Relaxed structures from a DFT study of SiH3SiH2SiH2 adsorbed on Si-terminated MnP-type RhSi(011) (axes b < a < c)

They can include metastable forms and reference structures, such as a clean host or a free molecule. Learned potentials proposed many of the starting structures, and made any amorphous part.

A slab (H7Rh48Si51), relaxed in rev-vdW-DF2 with the first 48 atoms held:
106
Lattice="13.2151 0 0 -5.5688 11.9845 0 0 0 25" pbc="T T F"
Si 12.645 1.027 6
Si 5.431 1.414 6
Si 7.949 4.023 6
Si 0.735 4.41 6
Si 3.253 7.019 6
Si 9.255 7.406 6
Si -1.443 10.016 6
Si 4.559 10.403 6
Rh 10.353 0.718 6.726
Rh 1.421 2.201 6.726
Rh 5.657 3.714 6.726
Rh 9.94 5.197 6.726
Rh 0.961 6.71 6.726
Rh 5.244 8.194 6.726
Rh -3.735 9.707 6.726
Rh 0.548 11.19 6.726
Rh 3.475 0.243 6.992
Rh 7.711 1.756 6.992
Rh -1.221 3.239 6.992
Rh 3.015 4.752 6.992
Rh 7.298 6.235 6.992
Rh -1.681 7.748 6.992
Rh 2.602 9.231 6.992
Rh 6.838 10.744 6.992
Si 3.701 2.543 7.718
Si 9.702 2.93 7.718
Si -0.995 5.539 7.718
Si 5.006 5.926 7.718
Si 7.524 8.535 7.718
Si 0.31 8.922 7.718
Si 2.828 11.531 7.718
Si -4.386 11.918 7.718
Si 0.161 2.173 8.795
Si 6.162 2.559 8.795
Si 8.68 5.169 8.795
Si 1.466 5.556 8.795
Si 3.984 8.165 8.795
Si -3.23 8.552 8.795
Si -0.712 11.161 8.795
Si 5.289 11.548 8.795
Rh 6.848 0.35 9.521
Rh 11.084 1.863 9.521
Rh 2.152 3.346 9.521
Rh 6.388 4.859 9.521
Rh -2.544 6.343 9.521
Rh 1.692 7.856 9.521
Rh 5.975 9.339 9.521
Rh -3.004 10.852 9.521
Rh 4.224 1.399 9.734
Rh 8.443 2.916 9.731
Rh -0.475 4.392 9.737
Rh 3.752 5.919 9.728
Rh 8.033 7.391 9.735
Rh -0.95 8.902 9.729
Rh 7.571 11.907 9.744
Rh 3.341 10.379 9.758
Si 9.126 0.717 10.479
Si 1.931 1.087 10.484
Si 4.436 3.711 10.471
Si 10.444 4.082 10.487
Si -0.261 6.678 10.507
Si 5.721 7.083 10.541
Si 8.253 9.694 10.491
Si 1.036 10.085 10.45
Si 5.627 0.471 11.646
Si 2.338 6.782 11.611
Si 4.784 9.464 11.629
Si 11.722 0.809 11.668
Si 0.936 3.475 11.655
Si 7.012 3.807 11.651
Si 9.414 6.458 11.653
Si -2.375 9.787 11.658
Rh 3.039 4.59 12.241
Rh 3.331 0.171 12.266
Rh 7.72 1.602 12.275
Rh -1.366 3.188 12.274
Rh 7.1 6.182 12.269
Rh -1.684 7.57 12.264
Rh 6.838 10.57 12.299
Rh 2.506 9.133 12.354
Rh 0.731 1.182 12.509
Rh 5.024 2.634 12.472
Rh 9.232 4.173 12.514
Rh 8.841 8.636 12.513
Rh -0.126 10.158 12.496
Rh 4.148 11.639 12.489
Rh 0.358 5.656 12.604
Rh 4.483 7.156 12.862
Si 9.952 1.962 13.042
Si -1.992 5.356 13.048
Si 0.513 7.969 13.004
Si -4.136 10.947 13.042
Si 1.836 11.379 13.037
Si 2.735 2.356 13.052
Si 6.566 8.338 13.102
Si 5.303 4.885 13.176
Si 3.368 8.579 14.438
H 0.838 5.262 14.572
H 5.076 4.776 14.87
Si 3.997 6.046 14.977
H 4.202 9.508 15.266
H 2.403 7.966 15.448
Si 1.982 4.945 15.543
H 2.143 3.456 15.575
H 4.657 6.546 16.239
H 1.524 5.416 16.894

A slab (H7Rh48Si51), relaxed in rev-vdW-DF2 with the first 48 atoms held:
106
Lattice="13.2151 0 0 -5.5688 11.9845 0 0 0 25" pbc="T T F"
Si 12.645 1.027 6
Si 5.431 1.414 6
Si 7.949 4.023 6
Si 0.735 4.41 6
Si 3.253 7.019 6
Si 9.255 7.406 6
Si -1.443 10.016 6
Si 4.559 10.403 6
Rh 10.353 0.718 6.726
Rh 1.421 2.201 6.726
Rh 5.657 3.714 6.726
Rh 9.94 5.197 6.726
Rh 0.961 6.71 6.726
Rh 5.244 8.194 6.726
Rh -3.735 9.707 6.726
Rh 0.548 11.19 6.726
Rh 3.475 0.243 6.992
Rh 7.711 1.756 6.992
Rh -1.221 3.239 6.992
Rh 3.015 4.752 6.992
Rh 7.298 6.235 6.992
Rh -1.681 7.748 6.992
Rh 2.602 9.231 6.992
Rh 6.838 10.744 6.992
Si 3.701 2.543 7.718
Si 9.702 2.93 7.718
Si -0.995 5.539 7.718
Si 5.006 5.926 7.718
Si 7.524 8.535 7.718
Si 0.31 8.922 7.718
Si 2.828 11.531 7.718
Si -4.386 11.918 7.718
Si 0.161 2.173 8.795
Si 6.162 2.559 8.795
Si 8.68 5.169 8.795
Si 1.466 5.556 8.795
Si 3.984 8.165 8.795
Si -3.23 8.552 8.795
Si -0.712 11.161 8.795
Si 5.289 11.548 8.795
Rh 6.848 0.35 9.521
Rh 11.084 1.863 9.521
Rh 2.152 3.346 9.521
Rh 6.388 4.859 9.521
Rh -2.544 6.343 9.521
Rh 1.692 7.856 9.521
Rh 5.975 9.339 9.521
Rh -3.004 10.852 9.521
Rh 4.219 1.397 9.737
Rh 8.451 2.907 9.735
Rh -0.474 4.396 9.748
Rh 3.749 5.913 9.737
Rh 8.031 7.384 9.73
Rh -0.946 8.916 9.735
Rh 3.349 10.391 9.734
Rh 7.569 11.896 9.754
Si 8.272 9.681 10.45
Si 9.145 0.686 10.537
Si 1.936 1.086 10.48
Si 4.431 3.701 10.489
Si 10.444 4.078 10.489
Si -0.266 6.706 10.474
Si 5.709 7.09 10.535
Si 1.064 10.078 10.482
Si 11.694 0.829 11.619
Si 7.02 3.757 11.64
Si 9.418 6.452 11.649
Si 2.333 6.8 11.633
Si 4.734 9.435 11.604
Si 5.628 0.46 11.653
Si 0.929 3.465 11.664
Si -2.387 9.784 11.65
Rh 7.098 6.163 12.245
Rh 3.329 0.173 12.279
Rh 7.736 1.547 12.273
Rh -1.381 3.161 12.294
Rh 3.026 4.597 12.278
Rh -1.696 7.573 12.254
Rh 2.46 9.153 12.272
Rh 6.778 10.599 12.336
Rh 0.719 1.164 12.49
Rh 5.017 2.634 12.518
Rh 9.228 4.16 12.51
Rh 0.326 5.645 12.49
Rh 8.806 8.64 12.493
Rh -0.159 10.144 12.479
Rh 4.162 11.573 12.82
Rh 4.477 7.205 12.87
Si -1.989 5.35 13.035
Si 0.531 7.946 13.048
Si -4.119 10.936 13.03
Si 9.924 1.971 13.092
Si 2.713 2.351 13.06
Si 5.273 4.92 13.055
Si 6.553 8.308 13.07
Si 1.761 11.356 13.195
H 3.882 6.528 14.275
Si 5.924 11.218 14.408
Si 3.434 8.151 14.92
Si 3.409 10.532 14.896
H 1.801 11.011 14.859
H 11.978 0.413 15.195
H 2.047 7.701 15.307
H 5.814 10.102 15.436
H 4.274 7.878 16.142
H 3.59 11.238 16.221

A slab (H7Rh48Si51), relaxed in rev-vdW-DF2 with the first 48 atoms held:
106
Lattice="13.2151 0 0 -5.5688 11.9845 0 0 0 25" pbc="T T F"
Si 12.645 1.027 6
Si 5.431 1.414 6
Si 7.949 4.023 6
Si 0.735 4.41 6
Si 3.253 7.019 6
Si 9.255 7.406 6
Si -1.443 10.016 6
Si 4.559 10.403 6
Rh 10.353 0.718 6.726
Rh 1.421 2.201 6.726
Rh 5.657 3.714 6.726
Rh 9.94 5.197 6.726
Rh 0.961 6.71 6.726
Rh 5.244 8.194 6.726
Rh -3.735 9.707 6.726
Rh 0.548 11.19 6.726
Rh 3.475 0.243 6.992
Rh 7.711 1.756 6.992
Rh -1.221 3.239 6.992
Rh 3.015 4.752 6.992
Rh 7.298 6.235 6.992
Rh -1.681 7.748 6.992
Rh 2.602 9.231 6.992
Rh 6.838 10.744 6.992
Si 3.701 2.543 7.718
Si 9.702 2.93 7.718
Si -0.995 5.539 7.718
Si 5.006 5.926 7.718
Si 7.524 8.535 7.718
Si 0.31 8.922 7.718
Si 2.828 11.531 7.718
Si -4.386 11.918 7.718
Si 0.161 2.173 8.795
Si 6.162 2.559 8.795
Si 8.68 5.169 8.795
Si 1.466 5.556 8.795
Si 3.984 8.165 8.795
Si -3.23 8.552 8.795
Si -0.712 11.161 8.795
Si 5.289 11.548 8.795
Rh 6.848 0.35 9.521
Rh 11.084 1.863 9.521
Rh 2.152 3.346 9.521
Rh 6.388 4.859 9.521
Rh -2.544 6.343 9.521
Rh 1.692 7.856 9.521
Rh 5.975 9.339 9.521
Rh -3.004 10.852 9.521
Rh 4.216 1.394 9.729
Rh 8.446 2.921 9.734
Rh -0.476 4.39 9.734
Rh 3.747 5.918 9.732
Rh 8.039 7.387 9.732
Rh -0.944 8.899 9.734
Rh 3.35 10.389 9.746
Rh 7.585 11.915 9.776
Si 9.115 0.707 10.472
Si 1.919 1.102 10.526
Si 4.427 3.704 10.474
Si 10.447 4.088 10.478
Si -0.251 6.673 10.529
Si 5.752 7.071 10.478
Si 8.27 9.686 10.472
Si 1.054 10.067 10.481
Si 11.681 0.818 11.584
Si 9.428 6.47 11.647
Si -2.373 9.761 11.62
Si 5.603 0.45 11.651
Si 0.943 3.429 11.656
Si 7.004 3.787 11.662
Si 2.297 6.775 11.661
Si 4.725 9.435 11.65
Rh 3.019 4.568 12.249
Rh 3.287 0.174 12.262
Rh 7.709 1.566 12.253
Rh -1.372 3.154 12.265
Rh 7.136 6.156 12.268
Rh -1.679 7.567 12.277
Rh 2.432 9.151 12.284
Rh 6.76 10.587 12.326
Rh 5.023 2.621 12.483
Rh 9.232 4.161 12.499
Rh 4.534 7.151 12.494
Rh 8.812 8.649 12.516
Rh -0.169 10.156 12.498
Rh 4.151 11.627 12.512
Rh 0.325 5.603 12.638
Rh 0.629 1.107 12.76
Si 9.911 1.967 13.026
Si -2.015 5.348 13.025
Si 1.835 11.333 13.044
Si 2.764 2.34 13.148
Si 5.232 4.931 13.05
Si 0.532 7.956 13.053
Si 6.522 8.316 13.066
Si -4.025 10.874 13.116
Si 6.738 11.853 14.313
H 0.731 5.286 14.476
H 2.428 2.605 14.792
H 11.271 0.779 14.935
Si 0.837 2.074 14.879
Si 0.204 4.252 15.506
H 7.279 11.099 15.5
H -1.263 4.431 15.725
H 1.147 1.286 16.122
H 0.928 4.632 16.765

A slab (H7Rh48Si51), relaxed in rev-vdW-DF2 with the first 48 atoms held:
106
Lattice="13.2151 0 0 -5.5688 11.9845 0 0 0 25" pbc="T T F"
Si 12.645 1.027 6
Si 5.431 1.414 6
Si 7.949 4.023 6
Si 0.735 4.41 6
Si 3.253 7.019 6
Si 9.255 7.406 6
Si -1.443 10.016 6
Si 4.559 10.403 6
Rh 10.353 0.718 6.726
Rh 1.421 2.201 6.726
Rh 5.657 3.714 6.726
Rh 9.94 5.197 6.726
Rh 0.961 6.71 6.726
Rh 5.244 8.194 6.726
Rh -3.735 9.707 6.726
Rh 0.548 11.19 6.726
Rh 3.475 0.243 6.992
Rh 7.711 1.756 6.992
Rh -1.221 3.239 6.992
Rh 3.015 4.752 6.992
Rh 7.298 6.235 6.992
Rh -1.681 7.748 6.992
Rh 2.602 9.231 6.992
Rh 6.838 10.744 6.992
Si 3.701 2.543 7.718
Si 9.702 2.93 7.718
Si -0.995 5.539 7.718
Si 5.006 5.926 7.718
Si 7.524 8.535 7.718
Si 0.31 8.922 7.718
Si 2.828 11.531 7.718
Si -4.386 11.918 7.718
Si 0.161 2.173 8.795
Si 6.162 2.559 8.795
Si 8.68 5.169 8.795
Si 1.466 5.556 8.795
Si 3.984 8.165 8.795
Si -3.23 8.552 8.795
Si -0.712 11.161 8.795
Si 5.289 11.548 8.795
Rh 6.848 0.35 9.521
Rh 11.084 1.863 9.521
Rh 2.152 3.346 9.521
Rh 6.388 4.859 9.521
Rh -2.544 6.343 9.521
Rh 1.692 7.856 9.521
Rh 5.975 9.339 9.521
Rh -3.004 10.852 9.521
Rh 4.223 1.403 9.727
Rh -0.477 4.391 9.731
Rh 3.755 5.905 9.735
Rh 8.044 7.39 9.744
Rh -0.949 8.91 9.737
Rh 3.34 10.38 9.73
Rh 7.572 11.91 9.734
Rh 8.441 2.909 9.758
Si 9.146 0.695 10.45
Si 1.933 1.093 10.47
Si 4.449 3.679 10.541
Si 10.457 4.084 10.479
Si -0.263 6.697 10.488
Si 5.75 7.075 10.491
Si 8.255 9.7 10.484
Si 1.033 10.067 10.509
Si 5.602 0.484 11.611
Si 11.707 0.808 11.646
Si 7.004 3.833 11.629
Si 0.935 3.47 11.651
Si 9.446 6.478 11.668
Si 2.327 6.765 11.653
Si 4.745 9.461 11.658
Si -2.375 9.804 11.655
Rh 3.319 0.197 12.24
Rh -1.363 3.182 12.275
Rh 3.051 4.55 12.27
Rh 7.141 6.161 12.299
Rh -1.665 7.596 12.275
Rh 2.442 9.153 12.264
Rh 6.835 10.583 12.266
Rh 7.663 1.628 12.353
Rh 0.709 1.172 12.471
Rh 9.244 4.173 12.489
Rh 0.331 5.637 12.514
Rh 4.544 7.163 12.513
Rh 8.847 8.652 12.509
Rh 4.134 11.657 12.496
Rh -0.154 10.2 12.609
Rh 5.037 2.587 12.862
Si 9.982 1.966 13.038
Si -1.977 5.359 13.042
Si 0.565 7.941 13.049
Si 6.539 8.353 13.042
Si 1.88 11.314 13.006
Si 5.232 4.974 13.103
Si -4.149 10.964 13.051
Si 2.632 2.374 13.175
Si 6.796 2.167 14.438
H -0.706 10.452 14.571
H 2.629 2.117 14.87
Si 4.235 1.67 14.972
H 7.288 3.309 15.274
H 6.639 1.029 15.442
H -2.904 10.881 15.549
Si -1.486 11.363 15.529
H 4.412 2.473 16.238
H -0.876 11.148 16.887
